Relaxed point defects in AuCu3GaAl3O8 (R-3m)

Each is one defect in a periodic cell, named by the atoms that it adds and removes. Nearby atoms may have rearranged, and its site needn't be the most stable one. Unless it was free, the lattice is the bulk crystal's, which may come from another functional.

N in place of one O atom (Al36Au12Cu36Ga12NO95, charge -1), loosely relaxed in r2SCAN:
192
Lattice="11.5241 -3.3267 5.793 11.5241 3.3267 -5.793 2.881 8.3168 11.5859" pbc="T T T"
Au 11.524 3.327 -5.79
N 11.524 3.326 -3.846
Al 5.761 1.663 -2.891
Ga 8.649 1.668 -2.891
Al 11.525 1.692 -2.945
Ga 14.399 1.666 -2.89
Al 17.288 1.663 -2.891
Al 10.109 4.143 -2.944
Al 12.939 4.142 -2.944
O 7.147 2.514 -1.891
O 10.096 2.502 -1.873
O 12.952 2.501 -1.872
O 15.901 2.514 -1.891
O 11.525 4.975 -1.872
Au 5.759 -0.001 0.005
Cu 8.64 0.002 0.002
Au 11.524 0.006 -0.009
Cu 14.41 0.001 0.002
Au 17.289 -0.001 0.005
Cu 4.319 2.491 0.004
Cu 7.202 2.494 0.004
Cu 10.069 2.483 0.005
Cu 12.982 2.483 0.006
Cu 15.849 2.493 0.003
Cu 18.732 2.492 0.005
Au 8.651 4.987 -0.005
Cu 11.525 5.01 0.007
Au 14.399 4.986 -0.006
O 2.925 0.041 1.9
O 8.642 0.05 1.902
O 14.407 0.049 1.902
O 20.123 0.043 1.901
O 4.291 2.477 1.903
O 7.246 2.473 1.905
O 10.044 2.47 1.906
O 13.005 2.47 1.906
O 15.804 2.472 1.904
O 18.758 2.477 1.903
O 21.548 2.512 1.9
O 11.524 5.035 1.906
O 17.284 5.037 1.903
O 12.923 7.458 1.9
O 5.772 0 2.002
O 11.524 0.001 1.991
O 17.277 0 2.002
O 8.646 4.989 1.998
O 14.404 4.987 1.996
Ga 8.645 -1.663 2.897
Ga 14.402 -1.664 2.897
Al 4.321 0.828 2.9
Al 7.204 0.831 2.901
Al 10.085 0.827 2.898
Al 12.963 0.826 2.897
Al 15.844 0.83 2.9
Al 18.728 0.828 2.901
Al 2.878 3.326 2.899
Ga 5.762 3.324 2.897
Al 8.645 3.325 2.899
Ga 11.525 3.324 2.897
Al 14.405 3.325 2.897
Ga 17.287 3.324 2.898
Al 20.169 3.327 2.901
Al 7.206 5.82 2.896
Al 10.086 5.821 2.898
Al 12.965 5.82 2.897
Al 15.843 5.82 2.895
Al 18.724 5.823 2.9
Al 11.528 8.319 2.9
Ga 14.403 8.318 2.896
O 2.877 1.661 3.787
O 8.645 1.663 3.799
O 14.404 1.663 3.798
O 20.171 1.662 3.789
O 11.525 6.654 3.798
O 17.282 6.655 3.796
O 7.168 -0.809 3.897
O 10.124 -0.809 3.889
O 12.924 -0.81 3.889
O 15.88 -0.81 3.897
O 5.765 1.617 3.898
O 11.524 1.616 3.895
O 17.284 1.617 3.898
O 4.284 4.185 3.895
O 7.244 4.182 3.895
O 10.044 4.182 3.895
O 13.006 4.181 3.894
O 15.805 4.182 3.894
O 18.764 4.184 3.898
O 21.562 4.197 3.901
O 8.645 6.605 3.895
O 14.405 6.605 3.892
O 12.926 9.171 3.889
Cu 10.094 -0.845 5.795
Cu 12.954 -0.845 5.794
Cu 5.76 1.661 5.796
Au 8.644 1.664 5.798
Cu 11.525 1.656 5.798
Au 14.406 1.662 5.796
Cu 17.291 1.661 5.796
Cu 1.439 4.158 5.794
Cu 4.318 4.153 5.794
Cu 7.202 4.157 5.795
Cu 10.084 4.158 5.796
Cu 12.964 4.157 5.794
Cu 15.847 4.157 5.793
Cu 18.73 4.157 5.796
Cu 21.609 4.161 5.796
Au 5.761 6.652 5.792
Cu 8.644 6.655 5.796
Au 11.523 6.654 5.795
Cu 14.405 6.66 5.793
Au 17.285 6.653 5.795
Cu 20.166 6.658 5.797
Cu 10.09 9.154 5.8
Cu 12.967 9.166 5.796
Cu 15.841 9.166 5.795
O 13.023 -0.815 7.693
O 11.522 1.718 7.698
O 17.29 1.711 7.696
O 4.36 4.131 7.692
O 7.157 4.137 7.695
O 10.119 4.136 7.696
O 12.922 4.134 7.693
O 15.89 4.133 7.693
O 18.691 4.134 7.696
O 21.65 4.135 7.697
O 8.637 6.699 7.696
O 14.406 6.69 7.691
O 20.172 6.699 7.697
O 10.035 9.121 7.699
O 12.978 9.089 7.692
O 15.833 9.088 7.692
O 18.776 9.12 7.7
O 8.636 1.672 7.795
O 14.411 1.671 7.793
O 11.515 6.646 7.792
O 17.295 6.645 7.792
O 5.759 6.653 7.787
O 23.049 6.652 7.788
Ga 11.523 -0.009 8.693
Al 10.082 2.495 8.693
Al 12.963 2.494 8.69
Al 15.847 2.495 8.689
Al 5.756 4.993 8.691
Ga 8.638 4.991 8.693
Al 11.521 4.99 8.69
Ga 14.405 4.993 8.685
Al 17.289 4.99 8.69
Ga 20.172 4.991 8.693
Al 7.196 7.487 8.693
Al 10.08 7.486 8.694
Al 12.962 7.488 8.69
Al 15.849 7.487 8.69
Al 18.73 7.486 8.694
Al 21.614 7.487 8.694
O 11.522 3.332 9.59
O 17.289 3.326 9.588
O 8.635 8.313 9.593
O 14.406 8.32 9.577
O 20.175 8.313 9.593
O 13.009 0.871 9.692
O 8.638 3.285 9.69
O 14.408 3.287 9.683
O 4.358 5.844 9.681
O 7.157 5.845 9.689
O 10.118 5.842 9.689
O 12.922 5.844 9.683
O 15.888 5.842 9.684
O 18.692 5.839 9.689
O 21.651 5.844 9.69
O 5.758 8.271 9.682
O 11.512 8.259 9.692
O 17.298 8.257 9.693
O 23.051 8.272 9.683
Au 11.522 3.329 11.586
Cu 14.402 3.323 11.578
Cu 7.197 5.827 11.593
Cu 10.079 5.825 11.589
Cu 12.959 5.828 11.578
Cu 15.848 5.828 11.579
Cu 18.731 5.824 11.589
Cu 5.747 8.311 11.588
Cu 23.063 8.311 11.59
O 14.404 3.362 13.47
O 10.043 5.799 13.487
O 12.995 5.803 13.47
O 15.814 5.803 13.47
O 18.767 5.798 13.487
Al 12.971 4.162 14.479
Al 15.837 4.162 14.478
Al 14.404 6.648 14.475
O 14.404 4.991 15.336

N in place of one O atom (Al36Au12Cu36Ga12NO95, atomic moments summing to 1.1 μB), loosely relaxed in r2SCAN:
192
Lattice="11.5241 -3.3267 5.793 11.5241 3.3267 -5.793 2.881 8.3168 11.5859" pbc="T T T"
Au 11.525 3.326 -5.789
N 11.524 3.326 -3.849
Al 5.761 1.662 -2.893
Ga 8.649 1.665 -2.89
Al 11.525 1.689 -2.94
Ga 14.4 1.664 -2.888
Al 17.288 1.662 -2.892
Al 10.106 4.143 -2.941
Al 12.942 4.143 -2.941
O 7.149 2.514 -1.893
O 10.1 2.503 -1.878
O 12.95 2.503 -1.877
O 15.899 2.514 -1.894
O 11.524 4.968 -1.877
Au 5.761 -0.002 0.004
Cu 8.647 0 0.001
Cu 14.403 -0.001 0.001
Au 17.287 -0.001 0.004
Cu 4.323 2.495 0.003
Cu 7.208 2.494 0.002
Cu 10.069 2.479 0.003
Cu 12.978 2.483 0.004
Cu 15.843 2.495 0.001
Cu 18.727 2.495 0.003
Au 8.652 4.984 -0.008
Cu 11.523 5.014 0.004
Au 14.399 4.985 -0.008
O 2.922 0.04 1.893
O 8.643 0.047 1.901
O 14.405 0.047 1.901
O 20.125 0.041 1.893
O 4.291 2.474 1.897
O 7.246 2.471 1.902
O 10.044 2.469 1.904
O 13.003 2.469 1.904
O 15.803 2.472 1.901
O 18.757 2.475 1.898
O 21.548 2.507 1.894
O 11.524 5.036 1.903
O 17.283 5.037 1.9
O 12.923 7.46 1.901
O 5.772 -0.002 2
O 11.524 -0.002 1.992
O 17.276 -0.001 2
O 8.647 4.988 1.994
O 14.403 4.99 1.994
Al 4.323 0.828 2.899
Al 7.206 0.831 2.899
Al 10.086 0.827 2.897
Al 12.963 0.828 2.896
Al 15.843 0.831 2.898
Al 18.726 0.828 2.899
Al 2.88 3.325 2.898
Ga 5.764 3.325 2.897
Al 8.646 3.325 2.897
Ga 11.524 3.324 2.896
Al 14.403 3.326 2.896
Ga 17.285 3.325 2.897
Al 20.167 3.326 2.899
Al 7.207 5.819 2.895
Al 10.085 5.821 2.897
Al 12.964 5.821 2.896
Al 15.843 5.821 2.894
Al 18.723 5.823 2.899
Al 11.527 8.318 2.899
Ga 14.403 8.317 2.893
O 2.877 1.658 3.784
O 8.646 1.661 3.799
O 14.403 1.661 3.798
O 20.173 1.658 3.786
O 11.525 6.655 3.798
O 17.282 6.655 3.797
O 7.169 -0.811 3.899
O 10.126 -0.813 3.895
O 12.922 -0.813 3.893
O 15.879 -0.811 3.899
O 5.765 1.615 3.897
O 11.524 1.614 3.898
O 17.284 1.616 3.898
O 4.284 4.181 3.894
O 7.245 4.181 3.894
O 10.044 4.181 3.895
O 13.005 4.181 3.895
O 15.804 4.182 3.894
O 18.763 4.182 3.896
O 21.563 4.192 3.898
O 8.645 6.605 3.896
O 14.404 6.607 3.895
O 12.928 9.174 3.895
Cu 10.095 -0.843 5.795
Cu 12.951 -0.846 5.794
Cu 5.757 1.662 5.794
Au 8.642 1.662 5.796
Cu 11.524 1.662 5.797
Au 14.408 1.66 5.794
Cu 17.294 1.661 5.794
Cu 4.319 4.155 5.793
Cu 7.2 4.159 5.794
Cu 10.081 4.156 5.794
Cu 12.963 4.155 5.792
Cu 15.849 4.157 5.792
Cu 18.733 4.154 5.794
Cu 21.608 4.16 5.795
Au 5.761 6.652 5.793
Cu 8.64 6.653 5.795
Au 11.521 6.653 5.794
Cu 14.405 6.652 5.792
Au 17.286 6.654 5.794
Cu 20.17 6.654 5.796
Cu 10.086 9.148 5.8
Cu 12.971 9.167 5.796
Cu 15.838 9.166 5.796
O 13.022 -0.82 7.687
O 11.522 1.713 7.693
O 17.291 1.709 7.691
O 4.36 4.134 7.693
O 7.158 4.138 7.694
O 10.119 4.134 7.693
O 12.923 4.133 7.689
O 15.89 4.132 7.689
O 18.691 4.133 7.693
O 21.65 4.137 7.696
O 8.637 6.699 7.694
O 14.405 6.69 7.685
O 20.173 6.699 7.696
O 10.037 9.121 7.695
O 12.981 9.092 7.687
O 15.831 9.092 7.687
O 18.773 9.121 7.695
O 8.636 1.67 7.793
O 14.411 1.668 7.789
O 11.516 6.646 7.79
O 17.295 6.646 7.79
O 5.759 6.654 7.789
O 23.049 6.653 7.79
Ga 11.523 -0.009 8.693
Al 10.082 2.493 8.692
Al 12.964 2.493 8.689
Al 15.848 2.494 8.688
Al 5.757 4.992 8.69
Ga 8.64 4.99 8.692
Al 11.522 4.988 8.689
Ga 14.406 4.99 8.684
Al 17.289 4.988 8.689
Ga 20.17 4.989 8.692
Al 7.197 7.486 8.692
Al 10.081 7.484 8.694
Al 12.963 7.485 8.689
Al 15.848 7.484 8.689
Al 18.73 7.484 8.694
Al 21.613 7.486 8.693
O 11.523 3.329 9.589
O 17.289 3.325 9.588
O 8.636 8.314 9.593
O 14.406 8.32 9.575
O 20.174 8.314 9.593
O 13.008 0.865 9.69
O 8.639 3.284 9.691
O 14.408 3.283 9.683
O 4.357 5.848 9.688
O 7.157 5.846 9.693
O 10.119 5.841 9.69
O 12.924 5.842 9.682
O 15.887 5.841 9.683
O 18.691 5.84 9.689
O 21.652 5.845 9.694
O 5.755 8.271 9.689
O 11.515 8.26 9.691
O 17.296 8.259 9.691
O 23.054 8.271 9.69
Cu 12.963 0.832 11.586
Au 11.523 3.329 11.586
Cu 14.404 3.32 11.578
Cu 7.202 5.822 11.592
Cu 10.085 5.821 11.589
Cu 12.963 5.825 11.578
Cu 15.846 5.826 11.578
Cu 18.725 5.821 11.589
Cu 5.746 8.313 11.588
Au 14.405 8.321 11.577
Cu 23.065 8.308 11.589
O 14.404 3.363 13.471
O 10.045 5.798 13.488
O 12.996 5.802 13.472
O 15.814 5.802 13.472
O 18.766 5.798 13.488
Al 12.971 4.162 14.475
Al 15.837 4.162 14.474
Al 14.405 6.647 14.472
Ga 11.527 6.653 14.479
Ga 17.283 6.653 14.479
O 14.404 4.991 15.341

N in place of one O atom (Al36Au12Cu36Ga12NO95, charge +1), loosely relaxed in r2SCAN:
192
Lattice="11.5241 -3.3267 5.793 11.5241 3.3267 -5.793 2.881 8.3168 11.5859" pbc="T T T"
Au 11.525 3.327 -5.788
N 11.524 3.326 -3.848
Al 5.761 1.663 -2.892
Ga 8.649 1.666 -2.891
Al 11.525 1.688 -2.939
Ga 14.4 1.665 -2.889
Al 17.288 1.662 -2.892
Al 10.105 4.145 -2.942
Al 12.942 4.144 -2.94
O 7.151 2.514 -1.891
O 10.102 2.505 -1.874
O 12.95 2.503 -1.874
O 15.897 2.514 -1.892
O 11.523 4.967 -1.874
Cu 2.863 -0.002 0.003
Au 5.761 -0.002 0.004
Au 11.524 0.005 -0.009
Cu 14.402 0.001 0.001
Au 17.288 0 0.004
Cu 4.32 2.497 0.003
Cu 7.207 2.493 0.002
Cu 10.067 2.478 0.003
Cu 12.978 2.483 0.005
Cu 15.843 2.495 0.002
Cu 18.729 2.496 0.004
Au 8.651 4.984 -0.007
Cu 11.522 5.017 0.004
Au 14.399 4.985 -0.007
O 2.921 0.04 1.893
O 8.644 0.047 1.899
O 14.403 0.047 1.899
O 20.126 0.042 1.893
O 4.291 2.475 1.896
O 7.246 2.472 1.9
O 10.044 2.469 1.901
O 13.002 2.47 1.902
O 15.803 2.473 1.9
O 18.757 2.475 1.897
O 21.548 2.507 1.894
O 11.523 5.035 1.9
O 17.283 5.037 1.898
O 12.924 7.46 1.898
O 5.771 -0.001 2
O 11.524 0 1.99
O 17.276 -0.001 2.001
O 8.646 4.988 1.993
O 14.403 4.99 1.992
Ga 14.403 -1.664 2.895
Al 4.323 0.829 2.899
Al 7.205 0.831 2.899
Al 10.085 0.827 2.898
Al 12.963 0.828 2.898
Al 15.842 0.832 2.899
Al 18.725 0.829 2.899
Al 2.88 3.326 2.898
Ga 5.764 3.325 2.898
Al 8.645 3.325 2.898
Ga 11.524 3.325 2.898
Al 14.403 3.326 2.897
Ga 17.285 3.326 2.898
Al 20.166 3.327 2.9
Al 7.206 5.819 2.896
Al 10.085 5.821 2.898
Al 12.964 5.82 2.897
Al 15.843 5.821 2.895
Al 18.724 5.823 2.899
Al 11.527 8.317 2.899
Ga 14.404 8.317 2.894
O 2.876 1.659 3.787
O 8.646 1.661 3.8
O 14.403 1.662 3.799
O 20.173 1.658 3.788
O 11.525 6.654 3.798
O 17.282 6.655 3.798
O 7.17 -0.81 3.901
O 10.126 -0.814 3.896
O 12.922 -0.813 3.895
O 15.879 -0.81 3.901
O 5.765 1.616 3.9
O 11.524 1.614 3.899
O 17.284 1.617 3.901
O 4.285 4.182 3.897
O 7.245 4.181 3.896
O 10.044 4.18 3.896
O 13.004 4.181 3.895
O 15.805 4.182 3.896
O 18.763 4.182 3.9
O 21.563 4.191 3.901
O 8.645 6.605 3.898
O 14.404 6.607 3.896
O 12.928 9.173 3.896
Cu 10.096 -0.844 5.795
Cu 12.949 -0.85 5.795
Cu 5.76 1.664 5.795
Au 8.641 1.663 5.796
Cu 11.523 1.665 5.797
Au 14.407 1.659 5.795
Cu 17.293 1.66 5.795
Cu 4.322 4.156 5.793
Cu 7.2 4.16 5.795
Cu 10.078 4.155 5.794
Cu 12.962 4.156 5.793
Cu 15.85 4.159 5.793
Cu 18.733 4.155 5.795
Cu 21.606 4.161 5.795
Au 5.764 6.651 5.793
Cu 8.641 6.653 5.796
Au 11.521 6.653 5.794
Cu 14.405 6.651 5.792
Au 17.287 6.655 5.794
Cu 20.168 6.655 5.797
Cu 10.088 9.147 5.8
Cu 12.974 9.17 5.797
Cu 15.837 9.167 5.796
O 13.021 -0.82 7.687
O 11.522 1.712 7.692
O 17.29 1.709 7.69
O 4.36 4.134 7.691
O 7.158 4.138 7.693
O 10.118 4.134 7.692
O 12.923 4.133 7.689
O 15.89 4.133 7.689
O 18.691 4.133 7.692
O 21.649 4.136 7.694
O 8.637 6.698 7.693
O 14.405 6.69 7.684
O 20.172 6.698 7.694
O 10.039 9.122 7.694
O 12.981 9.093 7.687
O 15.83 9.093 7.687
O 18.772 9.122 7.694
O 8.636 1.669 7.793
O 14.41 1.668 7.79
O 11.517 6.646 7.791
O 17.294 6.646 7.791
O 5.76 6.654 7.788
O 23.049 6.652 7.789
Ga 11.523 -0.008 8.693
Al 10.081 2.494 8.692
Al 12.964 2.493 8.689
Al 15.847 2.494 8.689
Al 5.758 4.992 8.691
Ga 8.64 4.989 8.692
Al 11.522 4.988 8.689
Ga 14.405 4.99 8.684
Al 17.289 4.988 8.689
Ga 20.17 4.989 8.693
Al 7.198 7.486 8.693
Al 10.082 7.484 8.694
Al 12.963 7.485 8.689
Al 15.848 7.484 8.689
Al 18.73 7.484 8.694
Al 21.612 7.485 8.694
O 11.523 3.328 9.591
O 17.289 3.325 9.589
O 8.637 8.314 9.594
O 14.406 8.321 9.578
O 20.174 8.314 9.594
O 13.007 0.864 9.693
O 8.639 3.284 9.693
O 14.408 3.284 9.686
O 4.357 5.848 9.689
O 7.159 5.845 9.695
O 10.119 5.841 9.692
O 12.925 5.842 9.685
O 15.887 5.842 9.686
O 18.691 5.839 9.691
O 21.651 5.844 9.695
O 5.756 8.271 9.691
O 11.517 8.261 9.694
O 17.295 8.26 9.693
O 23.055 8.271 9.691
Cu 12.963 0.834 11.586
Au 11.522 3.329 11.587
Cu 14.405 3.318 11.578
Cu 7.202 5.822 11.592
Cu 10.084 5.82 11.589
Cu 12.963 5.824 11.578
Cu 15.848 5.826 11.579
Cu 18.725 5.822 11.589
Cu 11.528 8.314 11.587
Cu 23.066 8.308 11.59
O 14.404 3.363 13.469
O 10.045 5.797 13.486
O 12.996 5.802 13.469
O 15.813 5.802 13.47
O 18.765 5.798 13.487
Al 12.971 4.161 14.475
Al 15.838 4.162 14.475
Al 14.405 6.647 14.472
Ga 11.526 6.653 14.48
O 14.405 4.99 15.341
